Crystal record: Y2Mn3CoPb4 (P-4m2)

This crystal was built from Y2Mn3FeSi4 (P-4m2; itself a constructed crystal) by replacing Fe by Co, then replacing Si by Pb.

Method
We optimised the atoms and lattice with plane-wave r2SCAN in VASP, keeping the symmetry. For comparison we relaxed it with PBEsol (VASP).

Computing times, on virtual CPUs of a shared Intel Xeon server
Method | k-points | One run
r2SCAN (VASP) | 8×8×3 | not given
PBEsol (VASP) | 8×8×3 | not given
TM (VASP) | 8×8×3 | not given
PBEsol+DMFT (w2dynamics) | 8×8×4 | 12 min on 16 CPUs
One run is the wall time to compute the 10-atom cell from scratch, at fixed geometry with those k-points, plus any analysis of its bands, orbitals and charges, which differs between methods. DMFT's k-points and times are for primitive cells, which can have fewer atoms, and one run covers its bands and all the iterations of its loop.

A machine-learned potential finds that this structure, once disturbed, distorts and gains at least 35 meV per atom. Relaxed with PBEsol (Quantum ESPRESSO) in place of PBEsol (VASP), this cell has proportions that differ by 4%, so its geometry is uncertain. r2SCAN tends to overstate a metal's moments. The formation energy's elemental references include antiferromagnetic fcc Mn. The density of states is a broadened average over interpolated bands, and can be 20% or more from the value at the Fermi level itself. Bulk Y2Mn3CoPb4 was computed with parallel spins. At its relaxed geometry under PBEsol, one antiparallel start ends about 20 meV per magnetic atom lower, so the moment, gap and stability given are not the ground state's. That test may not hold for r2SCAN, which finds much larger moments.

Properties
Property | Method and value
Formation energy (eV/atom) | r2SCAN gives −0.074, PBEsol gives 0.168
Spin moment per atom (μB) | r2SCAN gives 1.35, PBEsol gives 0.87
Volume per atom (Å³) | r2SCAN gives 23.34, PBEsol gives 21.03
Density of states at E_F (states/eV per atom) | r2SCAN gives 0.46, PBEsol gives 0.88

It has no band gap in r2SCAN, and the states at the Fermi level are mainly Co d and Mn d. In Quantum ESPRESSO, PBEsol gives a spin moment per atom of 1.07 μB (while in VASP it gives 0.87 μB), a volume per atom of 21.53 Å³ (while in VASP it gives 21.03 Å³) and a density of states at E_F of 1.08 states/eV per atom (while in VASP it gives 0.88 states/eV per atom). Dynamical mean-field theory (PBEsol+DMFT in w2dynamics; U = 7.3 eV and J = 0.88 eV on Co d; U = 6 eV and J = 0.76 eV on Mn d) describes the paramagnet at 600 K. Such results depend on U and J. The paramagnet is a metal whose carriers scatter off the localised d electrons of Mn, so no mass enhancement is given. It has unscreened d moments of up to 3.7 μB.

Stability
At 0 K, the machine-learned potential PET-OMat-S finds it unstable, with imaginary vibration at the zone centre (down to 56i cm⁻¹).

Structure
Tetragonal, P-4m2 (No. 115), with a = 4.314 Å, c = 12.540 Å
Pb 2g (1/2, 0, 0.3729), 2g (1/2, 0, 0.1394)
Mn 1a (0, 0, 0), 1b (1/2, 1/2, 0), 1c (1/2, 1/2, 1/2)
Co 1d (0, 0, 1/2)
Y 2g (0, 1/2, 0.2521)